Relaxed structures from a DFT study of an O vacancy near the interface of Al2O3 on As-terminated In0.5Ga0.5As(001)

They can include metastable forms and reference structures, such as a clean host or a free molecule. Learned potentials proposed many of the starting structures, and made any amorphous part.

A periodic cell (Al58As56Ga24H4In24O80), relaxed in r2SCAN:
246
Lattice="11.849 0 0 0 11.7451 0 -0.5169 -0.4714 31.2563" pbc="T T T"
As 0.945 0.743 0.216
As 7.942 2.073 0.24
As 4.139 4.702 0.196
As 8.121 7.733 0.254
As 10.652 4.824 0.398
H 5.248 5.724 0.397
As 0.674 6.493 0.498
As 3.48 9.353 0.629
As 9.603 9.694 0.64
In 11.808 2.749 1.568
In 5.798 8.713 1.561
Ga 2.656 11.464 1.602
Ga 8.525 -0.002 1.749
In 5.721 2.936 1.689
Ga 2.629 5.703 1.903
Ga 9.008 5.931 1.856
In 11.693 8.603 1.889
As 4.108 1.296 3.017
As 10.087 1.379 3.112
As 7.39 4.411 3.115
As 4.187 7.182 3.184
As 7.257 10.166 3.214
As 1.421 4.107 3.302
As 1.399 10.127 3.303
As 10.137 7.274 3.516
Ga 8.692 2.823 4.581
In 5.658 11.656 4.648
Ga 2.85 2.714 4.682
In 5.717 5.71 4.698
Ga 2.81 8.631 4.678
In 11.59 11.611 4.673
In 11.722 5.635 4.783
Ga 8.655 8.741 4.773
As 1.423 1.285 6.134
As 7.325 1.354 6.085
As 4.128 10.142 6.149
As 4.171 4.192 6.169
As 10.024 4.219 6.165
As 1.457 7.176 6.172
As 7.287 7.219 6.17
As 10.041 10.171 6.208
Ga 8.67 -0.098 7.608
In 11.675 2.765 7.607
Ga 2.795 5.689 7.607
Ga 8.672 5.74 7.609
In 11.667 8.646 7.624
Ga 2.76 11.574 7.632
In 5.765 2.759 7.656
In 5.717 8.691 7.656
As 4.142 1.29 9.107
As 10.059 1.319 9.076
As 1.409 4.256 9.075
As 7.327 4.28 9.105
As 4.129 7.162 9.076
As 10.041 7.191 9.091
As 1.407 10.115 9.108
As 7.333 10.174 9.095
Ga 2.775 2.789 10.537
Ga 8.718 2.805 10.527
Ga 2.764 8.602 10.548
In 5.75 -0.147 10.617
In 11.648 -0.149 10.558
In 5.698 5.722 10.588
In 11.622 5.69 10.552
Ga 8.689 8.695 10.562
As 1.381 1.366 11.996
As 7.364 1.392 12.029
As 1.358 7.157 12.012
As 7.301 7.214 12.014
As 4.173 10.031 11.997
As 4.117 4.226 12.066
As 10.07 4.194 12.052
As 10.072 10.147 12.053
Ga 2.784 -0.178 13.307
Ga 8.653 5.698 13.409
Ga 8.752 -0.04 13.491
Ga 2.666 5.66 13.491
In -0.194 8.639 13.522
In -0.176 2.773 13.604
In 5.787 2.825 13.565
In 5.745 8.625 13.605
As 4.13 1.223 14.789
As 1.423 10.235 14.832
As 4.001 7.103 14.945
As 9.96 7.127 14.883
As 7.406 10.251 14.903
As 10.12 1.323 15.149
As 1.375 4.236 15.14
As 7.308 4.412 15.057
Ga 2.845 8.843 16.292
Ga 8.77 8.758 16.334
In 5.614 -0.222 16.379
Ga 2.773 2.511 16.399
Ga 8.681 2.913 16.458
In 11.516 5.771 16.49
In -0.098 -0.247 16.628
In 5.506 5.704 16.591
As 6.584 7.942 17.549
As 0.748 7.957 17.516
H 8.417 0.304 17.716
As 4.549 3.494 17.739
As 2.113 0.578 17.788
As 7.313 1.344 17.76
As 10.634 9.447 17.943
As 4.674 9.579 17.889
As 9.965 4.503 18.248
H 1.072 7.663 18.968
Al 2.997 3.959 19.419
O 9.584 -0.24 19.737
O 1.386 4.664 19.732
Al -0.181 3.753 19.851
O 6.879 5.871 19.866
O -0.012 1.966 19.962
Al 8.633 5.709 19.984
Al 6.899 7.806 19.957
Al 1.572 1.069 20.08
Al 7.454 1.73 20.189
O 6.933 9.584 20.214
O 4.489 0.329 20.32
O 8.777 7.472 20.448
Al 10.389 1.055 20.481
O 9.123 2.34 20.51
O 3.792 5.195 20.501
Al 8.32 10.655 20.517
O 2.742 2.509 20.643
Al 5.609 10.801 20.609
O 6.074 2.764 20.668
Al 4.488 1.94 20.772
O 7.11 0.151 20.94
Al 5.482 5.654 20.948
Al 2.125 5.861 21.008
O 5.475 7.451 21.156
O 1.162 -0.095 21.299
O 2.638 7.531 21.411
O 11.126 3.888 21.579
O 8.728 4.98 21.639
O 0.381 6.413 21.585
Al 9.893 8.271 21.649
O -0.27 8.921 21.83
O 9.149 9.88 21.878
Al 9.326 3.322 22.009
Al 4.157 8.298 22.019
O 4.735 10.018 22.013
O 10.502 0.749 22.26
Al 6.153 3.456 22.392
Al 1.095 7.862 22.395
Al 0.679 10.419 22.378
O 4.405 2.633 22.495
O 1.987 4.78 22.471
O 7.765 2.597 22.604
Al 0.19 5.005 22.609
Al 2.712 3.213 22.71
Al 8.084 5.973 22.973
O 9.41 7.211 23.033
O 1.942 9.403 23.055
Al 9.747 10.893 23.202
Al 11.422 1.843 23.323
O 1.239 2.445 23.289
Al 4.797 10.976 23.569
O 10.093 2.984 23.664
O 4.117 7.719 23.728
O 5.893 0.743 23.756
O 11.423 10.759 23.812
O 8.47 0.072 23.972
Al 7.455 1.527 23.979
O 3.532 0.517 24.098
O 1.25 7.283 24.089
O 7.141 7.095 24.166
O 6.119 3.183 24.27
O -0.393 5.161 24.303
Al 4.637 1.954 24.392
O 8.358 4.879 24.408
O 6.15 10.005 24.356
O 9.076 9.51 24.532
O 3.228 3.323 24.594
Al 8.864 7.796 24.641
Al 2.599 8.564 24.567
Al 5.441 7.21 24.765
Al 9.996 4.265 24.898
O 3.784 9.974 24.85
Al 7.716 10.509 24.942
O -0.018 1.418 25.008
Al 6.712 4.619 25.098
Al 1.538 2.416 25.19
O 5.165 5.502 25.242
Al 0.85 6.047 25.318
Al -0.117 -0.271 25.397
Al 3.03 -0.284 25.658
O 7.898 1.68 25.789
Al 3.644 4.63 25.785
O 2.518 5.914 25.932
O 1.369 10.752 25.934
O 9.571 7.019 25.981
Al 5.336 9.863 25.983
O 4.948 1.989 26.229
O 0.99 3.726 26.213
O 2.466 1.322 26.262
O 5.375 8.101 26.304
O 2.254 8.447 26.323
O 9.882 3.445 26.448
O 10.326 0.042 26.475
Al 9.524 1.663 26.597
O 7.124 10.294 26.583
O 6.832 4.085 26.745
Al 6.558 2.322 26.76
O 0.322 6.698 26.892
O 4.428 11.13 26.867
Al 10.628 7.551 27.245
O 11.168 9.252 27.269
Al 1.16 9.566 27.342
O 3.533 3.868 27.431
Al 3.514 2.048 27.513
Al 2.169 6.987 27.47
Al 1.12 3.673 27.959
Al 5.234 7.623 28.039
Al 10.638 10.827 27.988
O 3.859 6.534 28.242
Al 9.71 3.703 28.305
Al 6.776 4.841 28.34
Al 7.696 10.032 28.25
O 9.384 1.931 28.369
O 6.906 2.022 28.425
O 6.61 6.576 28.412
O 8.394 8.476 28.382
O 0.478 11.141 28.368
O 1.863 2.144 28.595
Al 4.76 11.228 28.633
O 11.371 4.11 28.673
O 8.484 4.912 28.75
O 1.704 5.301 28.69
O 1.788 8.447 28.66
O 9.06 11.12 28.716
O 10.361 6.766 28.834
O 4.719 9.164 28.764
O 4.461 1.348 28.881
Al 3.638 4.896 28.964
O 6.552 11.18 29.009
Al 8.452 6.864 29.086
Al 8.007 0.808 29.21
O 5.438 4.101 29.209
O 2.987 11.042 29.173
Al 1.567 0.472 29.339
Al -0.068 5.734 29.35
Al 3.078 9.278 29.578
Al 5.674 2.358 29.699
H 9.513 9.428 30.468

A periodic cell (Al58As56Ga24H4In24O80), relaxed in r2SCAN:
246
Lattice="11.849 0 0 0 11.7451 0 -0.5169 -0.4714 31.2563" pbc="T T T"
As 0.938 0.729 0.223
As 7.952 2.094 0.225
As 4.149 4.709 0.201
As 8.112 7.725 0.253
As 10.624 4.799 0.398
H 5.252 5.73 0.433
As 0.647 6.468 0.498
As 3.468 9.337 0.631
As 9.591 9.687 0.644
In 11.792 2.732 1.567
In 5.787 8.701 1.557
Ga 2.643 11.446 1.607
Ga 8.513 -0.007 1.735
In 5.718 2.915 1.662
Ga 2.61 5.689 1.894
Ga 8.989 5.912 1.856
In 11.678 8.579 1.882
As 4.1 1.282 3.009
As 10.068 1.363 3.113
As 7.368 4.388 3.113
As 4.167 7.166 3.181
As 7.245 10.152 3.212
As 1.407 4.09 3.3
As 1.38 10.103 3.3
As 10.12 7.255 3.514
Ga 8.667 2.801 4.576
In 5.637 11.632 4.64
Ga 2.832 2.688 4.671
In 5.687 5.681 4.686
Ga 2.787 8.606 4.674
In 11.564 11.579 4.663
In 11.698 5.609 4.776
Ga 8.635 8.715 4.767
As 1.402 1.251 6.122
As 7.304 1.325 6.084
As 4.104 10.117 6.144
As 4.15 4.161 6.167
As 10.002 4.189 6.162
As 1.434 7.147 6.169
As 7.266 7.182 6.158
As 10.021 10.14 6.207
In 11.65 2.724 7.591
Ga 2.769 5.654 7.595
Ga 8.64 5.698 7.603
In 11.643 8.611 7.619
In 5.697 8.657 7.632
Ga 2.731 11.542 7.625
Ga 8.647 11.613 7.6
In 5.738 2.724 7.651
As 4.114 1.253 9.104
As 10.041 1.275 9.071
As 1.381 4.215 9.061
As 7.307 4.225 9.115
As 4.12 7.12 9.055
As 10.003 7.158 9.079
As 1.381 10.08 9.11
As 7.301 10.14 9.082
Ga 2.74 2.749 10.526
Ga 8.691 2.732 10.534
In 11.569 5.633 10.518
Ga 2.763 8.564 10.516
Ga 8.65 8.66 10.544
In 5.667 5.671 10.577
In 5.721 11.559 10.607
In 11.618 11.557 10.568
As 1.346 7.093 11.935
As 1.359 1.329 12.002
As 10.04 4.133 12.044
As 7.268 7.174 12.004
As 4.16 9.985 11.993
As 7.337 1.317 12.057
As 4.096 4.166 12.057
As 10.011 10.11 12.052
Ga 2.787 11.538 13.298
Ga 2.614 5.594 13.438
Ga 8.601 5.631 13.373
In -0.175 8.602 13.407
Ga 8.693 -0.124 13.561
In -0.226 2.708 13.614
In 5.765 2.775 13.574
In 5.716 8.567 13.608
As 4.173 1.125 14.81
As 10.058 6.998 14.77
As 1.335 10.242 14.763
As 3.888 7.096 14.872
As 7.352 10.132 15.04
As 1.372 4.153 15.121
As 7.28 4.377 15.066
As 10.038 1.3 15.186
Ga 9.139 8.812 16.06
Ga 2.717 8.849 16.205
Ga 2.776 2.417 16.369
In 5.326 5.6 16.441
In 11.521 5.665 16.494
In -0.117 -0.231 16.609
Ga 8.595 2.869 16.55
In 5.588 11.48 16.569
As 0.712 7.89 17.462
As 4.537 3.429 17.709
As 2.09 0.524 17.792
As 5.882 7.796 17.825
H 8.392 0.331 17.887
As 10.646 9.404 17.884
As 7.269 1.352 17.963
As 4.244 9.66 17.954
As 9.933 4.483 18.241
H 1.083 7.673 18.916
Al 2.931 3.98 19.323
O 9.718 -0.25 19.739
O 1.33 4.684 19.676
Al -0.2 3.756 19.85
O 6.909 5.947 19.831
Al 5.169 6.285 19.755
O 0.05 1.988 19.955
Al 8.63 5.75 19.975
Al 6.996 7.955 20.012
Al 1.635 1.107 20.094
O 6.976 9.735 20.134
O 3.697 5.398 20.177
O 4.633 0.469 20.386
O 8.801 7.55 20.386
Al 10.474 1.063 20.502
Al 7.508 1.873 20.501
O 9.24 2.37 20.525
O 2.802 2.562 20.547
Al 8.403 10.74 20.517
O 6.105 2.962 20.732
Al 5.714 10.935 20.745
Al 4.545 2.095 20.813
Al 2.096 5.942 20.911
O 5.438 7.589 21.012
O 7.231 0.215 21.083
O 1.205 -0.051 21.315
O 2.634 7.598 21.377
O 11.191 3.911 21.592
O 8.791 4.999 21.588
O 0.388 6.449 21.572
Al 9.876 8.278 21.679
O -0.279 8.946 21.825
O 9.149 9.898 21.879
Al 9.411 3.379 22.018
Al 4.168 8.345 21.999
O 4.771 10.078 22.032
O 10.571 0.749 22.275
O 2.076 4.875 22.393
Al 1.107 7.907 22.38
Al 0.67 10.458 22.378
O 7.805 2.569 22.51
O 4.429 2.799 22.526
Al 6.259 3.677 22.455
Al 0.266 5.031 22.608
Al 2.763 3.351 22.831
Al 7.941 5.878 22.952
O 9.286 7.205 22.988
O 1.949 9.451 23.04
Al 9.742 10.867 23.24
Al -0.375 1.88 23.31
O 1.256 2.59 23.301
Al 4.797 11.019 23.592
O 5.894 0.766 23.707
O 10.134 2.999 23.671
O 4.123 7.769 23.713
O 11.42 10.726 23.832
O 8.474 0.081 23.98
Al 7.46 1.555 23.961
O 3.54 0.578 24.118
O 1.26 7.339 24.077
O 6.23 3.118 24.323
O -0.32 5.181 24.304
O 7.12 7.077 24.302
Al 4.681 1.989 24.395
O 8.463 4.906 24.438
O 6.145 10.048 24.374
O 9.058 9.492 24.518
O 3.241 3.365 24.645
Al 8.827 7.759 24.632
Al 2.607 8.617 24.558
Al 5.406 7.209 24.784
Al 10.058 4.289 24.911
O 3.782 10.022 24.853
O 0.068 1.392 24.955
Al 6.74 4.704 24.997
Al 7.722 10.513 24.952
Al 1.558 2.431 25.223
O 5.127 5.501 25.248
Al 0.846 6.144 25.323
Al -0.095 -0.271 25.391
Al 3.045 -0.244 25.677
O 7.93 1.683 25.788
Al 3.644 4.663 25.836
O 2.495 5.929 25.95
O 1.392 10.771 25.942
O 9.623 7.055 25.968
Al 5.34 9.882 25.993
O 4.957 2.021 26.239
O 2.48 1.342 26.304
O 0.987 3.696 26.266
O 5.326 8.125 26.314
O 2.261 8.464 26.316
O 10.37 0.089 26.479
O 9.929 3.453 26.458
Al 9.533 1.687 26.605
O 7.133 10.285 26.594
Al 6.585 2.405 26.697
O 6.85 4.165 26.685
O 0.329 6.745 26.919
O 4.439 11.149 26.883
Al 10.625 7.601 27.259
O 11.186 9.296 27.276
Al 1.178 9.59 27.344
Al 3.54 2.072 27.533
O 3.535 3.89 27.467
Al 2.18 7.013 27.481
Al 1.135 3.681 27.998
Al 5.24 7.653 28.045
Al 10.669 10.873 27.995
Al 9.729 3.728 28.302
Al 6.793 4.884 28.289
O 3.87 6.559 28.253
Al 7.724 10.052 28.253
O 9.401 1.956 28.381
O 6.925 2.076 28.375
O 6.629 6.619 28.403
O 8.437 8.501 28.393
O 0.512 11.17 28.38
O 1.89 2.165 28.646
Al 4.786 11.26 28.645
O -0.466 4.133 28.702
O 8.498 4.943 28.73
O 1.714 5.331 28.709
O 1.815 8.482 28.662
O 9.081 11.152 28.707
O 10.374 6.795 28.845
O 4.744 9.191 28.79
O 4.492 1.376 28.895
Al 3.659 4.924 28.983
O 6.582 11.215 29.003
Al 8.465 6.881 29.08
Al 8.015 0.847 29.175
O 5.468 4.149 29.198
O 3.021 11.074 29.211
Al -0.05 5.769 29.335
Al 1.593 0.492 29.361
Al 3.101 9.307 29.59
Al 5.716 2.404 29.663
H 9.499 9.426 30.472

A periodic cell (Al58As56Ga24H4In24O80), relaxed in HSE06:
246
Lattice="11.849 0 0 0 11.7451 0 -0.5169 -0.4714 31.2563" pbc="T T T"
As 0.944 0.743 0.217
As 7.949 2.076 0.24
As 4.155 4.71 0.193
As 8.121 7.739 0.266
As 10.657 4.821 0.39
H 5.259 5.738 0.393
As 0.664 6.489 0.493
As 3.471 9.338 0.631
As 9.598 9.687 0.648
In 11.812 2.751 1.564
In 5.795 8.72 1.556
Ga 2.662 11.465 1.597
Ga 8.526 -0.002 1.749
In 5.716 2.936 1.682
Ga 2.63 5.71 1.89
Ga 9.008 5.925 1.852
In 11.693 8.6 1.881
As 4.114 1.297 3.015
As 10.093 1.381 3.107
As 7.385 4.405 3.107
As 4.193 7.186 3.174
As 7.252 10.168 3.209
As 1.418 4.115 3.293
As 1.396 10.126 3.292
As 10.142 7.272 3.508
Ga 8.693 2.823 4.578
In 5.659 11.657 4.646
Ga 2.847 2.717 4.676
In 5.717 5.711 4.688
Ga 2.809 8.632 4.672
In 11.592 11.609 4.665
In 11.723 5.638 4.779
Ga 8.654 8.74 4.767
As 1.417 1.286 6.128
As 7.321 1.355 6.083
As 4.13 10.144 6.145
As 4.175 4.197 6.162
As 10.029 4.221 6.161
As 1.452 7.179 6.169
As 7.283 7.218 6.163
As 10.046 10.172 6.202
Ga 8.67 -0.097 7.606
In 11.674 2.767 7.603
Ga 2.795 5.692 7.605
Ga 8.673 5.743 7.607
In 11.666 8.649 7.62
In 5.717 8.692 7.65
Ga 2.76 11.579 7.63
In 5.764 2.764 7.65
As 4.146 1.296 9.105
As 10.062 1.322 9.075
As 1.403 4.259 9.073
As 7.322 4.283 9.103
As 4.133 7.167 9.074
As 10.045 7.196 9.089
As 1.401 10.119 9.106
As 7.328 10.174 9.091
Ga 2.775 2.796 10.538
Ga 8.716 2.808 10.527
Ga 2.763 8.608 10.548
In 5.75 -0.143 10.611
In 11.647 -0.145 10.558
In 5.697 5.725 10.586
In 11.623 5.696 10.55
Ga 8.689 8.699 10.562
As 1.375 1.372 11.998
As 7.357 1.393 12.029
As 1.354 7.162 12.013
As 7.294 7.219 12.014
As 4.178 10.039 11.996
As 4.121 4.232 12.068
As 10.072 4.201 12.051
As 10.074 10.152 12.055
Ga 2.786 -0.169 13.308
Ga 8.649 5.702 13.409
Ga 8.75 -0.036 13.495
Ga 2.667 5.668 13.496
In -0.194 8.644 13.523
In -0.178 2.781 13.603
In 5.785 2.827 13.566
In 5.742 8.631 13.604
As 4.129 1.234 14.797
As 1.423 10.239 14.831
As 9.96 7.133 14.883
As 7.393 10.255 14.907
As 4.005 7.115 14.951
As 10.121 1.333 15.15
As 1.365 4.245 15.143
As 7.3 4.416 15.059
Ga 8.766 8.764 16.33
Ga 2.844 8.854 16.3
In 5.61 -0.212 16.381
Ga 2.765 2.526 16.405
Ga 8.681 2.923 16.464
In 11.511 5.783 16.494
In -0.091 -0.235 16.616
In 5.5 5.71 16.59
As 0.73 7.976 17.506
As 6.574 7.949 17.551
H 8.421 0.31 17.713
As 4.556 3.496 17.742
As 2.119 0.575 17.785
As 7.313 1.347 17.76
As 10.632 9.467 17.924
As 4.684 9.586 17.888
As 9.973 4.505 18.254
H 1.049 7.68 18.957
Al 3.003 3.95 19.434
O 9.573 -0.233 19.744
O 1.395 4.654 19.745
Al -0.175 3.746 19.862
O 6.882 5.876 19.877
O -0.014 1.96 19.967
Al 8.635 5.714 19.994
Al 6.896 7.805 19.962
Al 1.567 1.055 20.083
Al 7.454 1.723 20.19
O 6.933 9.581 20.223
O 4.484 0.318 20.331
Al 10.385 1.056 20.49
O 9.12 2.342 20.516
O 3.798 5.186 20.516
O 8.78 7.474 20.453
Al 8.316 10.656 20.521
Al 5.605 10.793 20.613
O 2.747 2.498 20.656
O 6.072 2.751 20.675
Al 4.49 1.926 20.783
O 7.102 0.145 20.936
Al 5.486 5.653 20.956
Al 2.132 5.849 21.023
O 5.473 7.446 21.163
O 1.142 -0.109 21.296
O 2.64 7.523 21.417
O 11.131 3.881 21.588
O 8.73 4.979 21.646
O 0.393 6.398 21.596
Al 9.881 8.274 21.66
O -0.278 8.904 21.838
O 9.152 9.888 21.88
Al 9.326 3.32 22.015
Al 4.156 8.293 22.025
O 4.734 10.012 22.021
O 10.498 0.753 22.267
Al 6.157 3.445 22.396
Al 1.096 7.852 22.397
Al 0.664 10.407 22.378
O 4.41 2.625 22.503
O 1.995 4.769 22.481
O 7.766 2.592 22.611
Al 0.201 4.991 22.619
Al 2.718 3.202 22.709
Al 8.083 5.963 22.982
O 9.39 7.215 23.037
O 1.931 9.396 23.054
Al 9.738 10.895 23.211
Al 11.426 1.845 23.321
O 1.243 2.445 23.29
Al 4.794 10.97 23.577
O 10.097 2.984 23.666
O 4.114 7.719 23.733
O 5.893 0.737 23.769
O 11.413 10.757 23.815
O 8.462 0.071 23.982
Al 7.449 1.529 23.988
O 3.537 0.511 24.104
O 1.252 7.278 24.09
O 7.131 7.073 24.18
O 6.126 3.174 24.276
O -0.389 5.157 24.312
Al 4.638 1.947 24.4
O 8.361 4.874 24.413
O 6.138 9.999 24.364
O 9.054 9.509 24.527
O 3.23 3.314 24.595
Al 8.85 7.796 24.645
Al 2.591 8.561 24.566
Al 5.43 7.2 24.77
Al 9.999 4.258 24.9
O 3.775 9.969 24.854
Al 7.701 10.51 24.942
O -0.007 1.413 24.998
Al 6.707 4.622 25.094
Al 1.545 2.41 25.188
O 5.152 5.491 25.237
Al 0.848 6.054 25.324
Al -0.114 -0.268 25.396
Al 3.03 -0.287 25.661
O 7.897 1.681 25.795
Al 3.631 4.621 25.788
O 2.513 5.911 25.938
O 1.366 10.752 25.937
O 9.571 7.038 25.982
Al 5.329 9.853 25.988
O 4.946 1.993 26.233
O 1.002 3.715 26.215
O 2.47 1.317 26.263
O 5.368 8.092 26.308
O 2.238 8.443 26.317
O 10.338 0.057 26.481
O 9.882 3.442 26.451
Al 9.517 1.666 26.606
O 7.116 10.284 26.583
O 6.827 4.095 26.743
Al 6.555 2.333 26.756
O 0.318 6.698 26.899
O 4.426 11.123 26.867
Al 10.624 7.556 27.249
O 11.166 9.257 27.275
Al 1.155 9.565 27.342
O 3.528 3.866 27.433
Al 3.512 2.047 27.514
Al 2.168 6.99 27.469
Al 1.127 3.67 27.957
Al 5.23 7.62 28.043
Al 10.642 10.834 27.988
O 3.854 6.534 28.246
Al 7.694 10.033 28.248
Al 9.709 3.706 28.31
Al 6.774 4.843 28.341
O 9.38 1.936 28.374
O 6.905 2.025 28.418
O 6.605 6.576 28.421
O 8.385 8.479 28.396
O 0.482 11.137 28.372
O 1.867 2.14 28.596
Al 4.761 11.229 28.63
O 11.373 4.108 28.665
O 8.481 4.915 28.748
O 1.703 5.295 28.694
O 1.795 8.452 28.653
O 9.058 11.124 28.705
O 10.356 6.765 28.831
O 4.721 9.162 28.765
O 4.462 1.347 28.879
Al 3.633 4.894 28.962
O 6.553 11.183 29.004
Al 8.447 6.868 29.091
Al 8.002 0.809 29.204
O 5.438 4.099 29.206
O 2.995 11.043 29.181
Al 1.572 0.469 29.34
Al -0.072 5.732 29.34
Al 3.082 9.279 29.578
Al 5.675 2.358 29.69
H 9.492 9.432 30.474

A periodic cell (Al58As56Ga24H4In24O80, charge -1, net moment 1 μB), relaxed in HSE06:
246
Lattice="11.849 0 0 0 11.7451 0 -0.5169 -0.4714 31.2563" pbc="T T T"
As 4.053 4.741 0.119
As 0.983 0.682 0.245
As 8.171 7.667 0.291
As 8.441 1.829 0.396
As 10.65 4.719 0.399
H 5.256 5.635 0.367
As 0.633 6.415 0.493
As 3.54 9.331 0.616
As 9.696 9.57 0.666
In 5.969 2.713 1.306
In 5.861 8.683 1.547
In 11.805 2.662 1.594
Ga 2.754 11.459 1.611
Ga 8.74 11.604 1.818
Ga 2.639 5.704 1.859
Ga 9.031 5.822 1.879
In 11.767 8.524 1.9
As 4.265 1.308 2.92
As 7.391 4.255 3.015
As 10.219 1.277 3.246
As 4.241 7.146 3.158
As 7.334 10.1 3.227
As 1.465 4.072 3.266
As 1.474 10.075 3.289
As 10.187 7.198 3.509
Ga 2.952 2.683 4.599
Ga 8.739 2.765 4.564
In 5.783 5.618 4.606
In 5.717 11.627 4.595
Ga 2.879 8.589 4.667
In -0.071 5.575 4.773
Ga 8.706 8.666 4.772
In 11.724 11.526 4.754
As 1.542 1.264 6.131
As 7.367 1.302 6.081
As 4.233 4.16 6.139
As 7.321 7.133 6.139
As 4.2 10.115 6.131
As 10.07 4.173 6.159
As 1.503 7.134 6.161
As 10.098 10.1 6.22
In -0.115 2.716 7.571
In 5.81 2.721 7.63
Ga 2.847 5.647 7.585
Ga 8.72 5.695 7.599
In 5.771 8.634 7.614
In 11.72 8.588 7.627
Ga 2.843 11.545 7.631
Ga 8.72 11.598 7.595
As 4.205 1.267 9.12
As 10.113 1.284 9.062
As 1.447 4.217 9.061
As 7.362 4.24 9.099
As 4.177 7.132 9.063
As 10.084 7.149 9.098
As 1.454 10.084 9.097
As 7.368 10.122 9.08
Ga 2.813 2.763 10.533
Ga 8.759 2.769 10.514
In 11.666 5.649 10.542
Ga 2.806 8.574 10.536
In -0.157 11.561 10.544
In 5.736 5.689 10.572
Ga 8.728 8.662 10.555
In 5.802 11.558 10.604
As 1.405 1.343 11.996
As 7.396 1.361 12.027
As 1.388 7.13 12.007
As 7.324 7.188 12.01
As 4.211 10.012 11.995
As 4.151 4.208 12.067
As 10.103 4.168 12.05
As 10.108 10.126 12.05
Ga 2.815 -0.195 13.303
Ga 8.677 5.674 13.403
Ga 8.784 -0.061 13.492
Ga 2.694 5.641 13.494
In -0.163 8.615 13.51
In -0.152 2.751 13.601
In 5.813 2.798 13.554
In 5.772 8.602 13.598
As 4.148 1.217 14.798
As 1.441 10.219 14.826
As 4.026 7.096 14.949
As 9.982 7.114 14.877
As 7.418 10.234 14.904
As 1.381 4.224 15.145
As 7.316 4.397 15.055
As 10.139 1.316 15.158
Ga 8.787 8.745 16.328
Ga 2.861 8.837 16.291
In 5.632 -0.23 16.372
Ga 2.779 2.505 16.408
Ga 8.69 2.912 16.466
In 11.524 5.766 16.494
In 5.517 5.695 16.591
In -0.075 11.491 16.612
As 0.746 7.96 17.506
As 6.586 7.941 17.553
H 8.422 0.31 17.734
As 2.121 0.564 17.797
As 7.312 1.344 17.764
As 4.55 3.496 17.755
As 10.648 9.451 17.924
As 4.691 9.576 17.88
As 9.954 4.524 18.261
H 1.067 7.665 18.957
Al 2.985 3.967 19.433
O 9.563 -0.22 19.749
O 1.375 4.671 19.74
Al -0.195 3.765 19.865
O 6.867 5.894 19.89
O -0.037 1.978 19.961
Al 8.619 5.736 20.012
Al 6.879 7.823 19.969
Al 1.542 1.072 20.084
Al 7.43 1.741 20.195
O 6.916 9.602 20.226
O 4.473 0.336 20.335
Al 10.363 1.077 20.495
O 9.091 2.361 20.523
O 3.776 5.212 20.508
O 8.761 7.499 20.465
Al 8.3 10.677 20.526
O 2.725 2.513 20.642
Al 5.593 10.814 20.627
O 6.052 2.767 20.68
Al 4.466 1.946 20.785
O 7.087 0.164 20.945
Al 5.465 5.671 20.965
Al 2.11 5.875 21.014
O 5.451 7.468 21.162
O 1.108 -0.085 21.301
O 2.619 7.55 21.409
O 11.106 3.898 21.588
O 0.369 6.424 21.577
O 8.709 5.005 21.667
Al 9.853 8.304 21.676
O -0.307 8.93 21.839
O 9.124 9.92 21.896
Al 9.293 3.337 22.026
Al 4.134 8.315 22.027
O 4.714 10.035 22.027
O 10.468 0.785 22.271
Al 6.128 3.467 22.4
Al 1.072 7.879 22.386
Al 0.626 10.434 22.387
O 4.381 2.654 22.499
O 1.969 4.8 22.474
O 7.737 2.615 22.629
Al 0.171 5.023 22.609
Al 2.699 3.24 22.723
Al 8.06 5.99 23.006
O 9.364 7.249 23.053
O 1.899 9.422 23.05
Al 9.694 10.933 23.234
Al 11.399 1.879 23.318
O 1.216 2.485 23.281
Al 4.764 11.002 23.585
O 10.066 3.01 23.67
O 4.088 7.737 23.731
O 5.858 0.77 23.787
O 11.375 10.785 23.823
O 8.436 0.133 24.017
Al 7.399 1.581 24.036
O 3.507 0.546 24.105
O 1.226 7.294 24.069
O 7.099 7.117 24.161
O 6.096 3.197 24.275
O 11.413 5.192 24.292
Al 4.61 1.979 24.43
O 8.322 4.898 24.437
O 6.111 10.043 24.371
O 9.009 9.561 24.529
O 3.207 3.354 24.595
Al 8.799 7.848 24.649
Al 2.559 8.582 24.563
Al 5.404 7.215 24.769
O 3.74 9.997 24.847
Al 9.97 4.28 24.908
O -0.026 1.443 24.986
Al 7.662 10.566 24.968
Al 6.683 4.608 25.141
Al 1.507 2.452 25.178
O 5.142 5.507 25.258
Al 0.819 6.067 25.305
Al -0.15 -0.229 25.403
Al 2.994 -0.254 25.658
Al 3.597 4.661 25.798
O 7.807 1.685 25.873
O 2.488 5.959 25.912
O 1.333 10.795 25.938
O 9.5 7.094 25.995
Al 5.293 9.882 25.992
O 2.433 1.362 26.243
O 0.952 3.779 26.176
O 4.912 2.059 26.266
O 5.34 8.12 26.291
O 2.193 8.487 26.309
O 10.3 0.102 26.478
O 9.837 3.459 26.451
Al 9.451 1.691 26.633
O 7.07 10.31 26.599
O 6.809 4.091 26.786
O 0.272 6.748 26.846
O 4.394 11.171 26.849
Al 6.501 2.337 26.905
Al 10.593 7.592 27.234
O 11.126 9.297 27.261
Al 1.115 9.611 27.345
O 3.417 3.915 27.439
Al 3.436 2.097 27.515
Al 2.115 7.031 27.456
Al 1.099 3.734 27.928
Al 5.2 7.657 28.028
Al 10.594 10.866 27.986
O 3.807 6.596 28.208
Al 9.669 3.738 28.332
Al 7.642 10.08 28.272
O 9.31 1.979 28.382
Al 6.736 4.886 28.363
O 6.574 6.619 28.412
O 8.329 8.527 28.436
O 0.433 11.177 28.365
O 6.828 2.109 28.608
O 1.789 2.176 28.572
O 11.339 4.151 28.641
O 1.633 5.39 28.645
O 1.752 8.494 28.647
Al 4.715 11.282 28.618
O 4.694 9.207 28.728
O 9.014 11.16 28.689
O 4.386 1.39 28.85
O 8.447 4.958 28.76
O 10.33 6.807 28.819
Al 3.571 4.985 28.972
O 6.5 11.243 29.012
Al 8.417 6.906 29.101
O 5.34 4.197 29.159
O 2.951 11.067 29.155
Al 1.528 0.498 29.343
Al 7.975 0.84 29.29
Al -0.111 5.767 29.345
Al 3.06 9.305 29.564
Al 5.465 2.477 29.774
H 9.545 9.379 30.491
